Relaxed structures: F-43m BeTe(110) on P-4m2 InGaP2(112) [zincblende (110)]

2 cells of BeTe(110) on 1 of InGaP2(112), with [001] along [1-10]; the film is strained by +0.5% and −0.2% in the plane and +0.1% along its normal. The learned potential PET-MAD placed the film on the substrate, for up to three pairs of terminations. DFT then relaxed up to 6 Å on each side of the interface, with the rest of the substrate held and the rest of the film rigid, and the same atoms of each slab alone.

The interface (20 Be, 11 Ga, 11 In, 22 P and 20 Te atoms), relaxed in r2SCAN+rVV10:
84
Lattice="5.6352 0 0 0 8.0219 0 0 0 53.76" pbc="T T F"
P 4.179 1.657 6.7
P 3.953 5.893 6.856
In 5.257 3.819 7.364
Ga 5.234 7.747 7.429
In 2.818 1.778 8.877
P 1.402 7.706 8.919
Ga 2.808 5.791 8.953
P 1.413 3.874 9.097
P 4.22 5.732 10.9
P 4.183 1.892 11.05
Ga 5.616 3.798 11.021
In 5.619 7.838 11.025
P 1.409 3.742 12.915
Ga 2.818 1.822 13
In 2.818 5.833 13
P 1.409 7.925 13.085
P 4.226 1.762 14.92
In 0 3.854 15.005
Ga 0 7.865 15.005
P 4.226 5.945 15.09
P 1.409 7.805 16.926
In 2.818 1.875 17.011
Ga 2.818 5.886 17.011
P 1.409 3.966 17.096
P 4.226 5.826 18.931
Ga 0 3.906 19.016
In 0 7.917 19.016
P 4.226 1.987 19.101
P 1.409 3.846 20.936
Ga 2.818 1.927 21.021
In 2.818 5.938 21.021
P 1.409 0.007 21.106
P 4.211 1.855 22.953
In 5.621 3.947 23.009
Ga 5.627 7.964 23.009
P 4.223 6.045 23.126
P 1.408 7.892 24.913
In 2.818 1.964 25.07
P 1.414 4.067 25.083
Ga 2.816 5.984 25.057
Ga 5.564 4.031 26.913
In 5.559 7.961 26.93
P 4.262 2.083 27.145
P 4.123 5.901 27.056
Be 3.072 2.037 28.917
Be 3.047 5.955 28.903
Te 1.582 3.999 29.037
Te 1.713 8.005 29.09
Te 4.435 1.995 30.979
Be 0.194 3.994 31.024
Te 4.439 5.994 30.957
Be 0.208 8.006 31.011
Be 3.023 1.987 32.974
Te 1.624 3.995 32.99
Be 3.028 6.001 32.964
Te 1.617 8.004 32.995
Te 4.434 1.989 34.971
Be 0.203 3.991 34.973
Te 4.434 6 34.971
Be 0.203 8.002 34.973
Be 3.021 1.986 36.972
Te 1.617 3.995 36.97
Be 3.021 5.997 36.972
Te 1.617 8.006 36.97
Te 4.434 1.989 38.968
Be 0.203 3.991 38.97
Te 4.434 6 38.968
Be 0.203 8.002 38.97
Be 3.021 1.986 40.969
Te 1.617 3.995 40.967
Be 3.021 5.997 40.969
Te 1.617 8.006 40.967
Be 0.192 3.995 42.938
Be 0.192 8.006 42.938
Te 4.424 1.99 42.965
Te 4.424 6.001 42.965
Te 1.615 3.997 44.932
Te 1.615 8.008 44.932
Be 3.029 1.991 45.008
Be 3.029 6.002 45.008
Be 5.425 3.994 46.456
Be 5.425 8.005 46.456
Te 4.319 1.988 47.087
Te 4.319 5.999 47.087

The strained slab of F-43m BeTe(110) alone (20 Be and 20 Te atoms), relaxed in r2SCAN+rVV10:
40
Lattice="5.6352 0 0 0 8.0219 0 0 0 32" pbc="T T F"
Te 1.494 3.993 6.885
Te 1.494 8.002 6.883
Be 2.601 1.986 7.514
Be 2.601 5.997 7.515
Te 4.424 1.989 9.039
Be 0.2 3.995 8.962
Te 4.425 6 9.039
Be 0.202 8.005 8.961
Be 3.001 1.988 11.031
Te 1.597 3.994 11.004
Be 3.002 5.998 11.031
Te 1.597 8.003 11.004
Te 4.425 1.987 13.001
Be 0.194 3.989 13.003
Te 4.425 5.998 13.001
Be 0.194 8 13.003
Be 3.012 1.984 15.002
Te 1.608 3.992 15
Be 3.012 5.994 15.002
Te 1.608 8.003 15
Te 4.425 1.987 16.998
Be 0.194 3.989 17
Te 4.425 5.998 16.998
Be 0.194 8 17
Be 3.012 1.984 18.999
Te 1.608 3.992 18.997
Be 3.012 5.994 18.999
Te 1.608 8.003 18.997
Te 4.415 1.987 20.994
Be 0.183 3.993 20.968
Te 4.415 5.998 20.994
Be 0.183 8.004 20.968
Be 3.02 1.989 23.038
Te 1.606 3.994 22.962
Be 3.02 6 23.038
Te 1.606 8.005 22.962
Be 5.416 3.991 24.486
Be 5.416 8.002 24.486
Te 4.31 1.986 25.117
Te 4.31 5.997 25.117
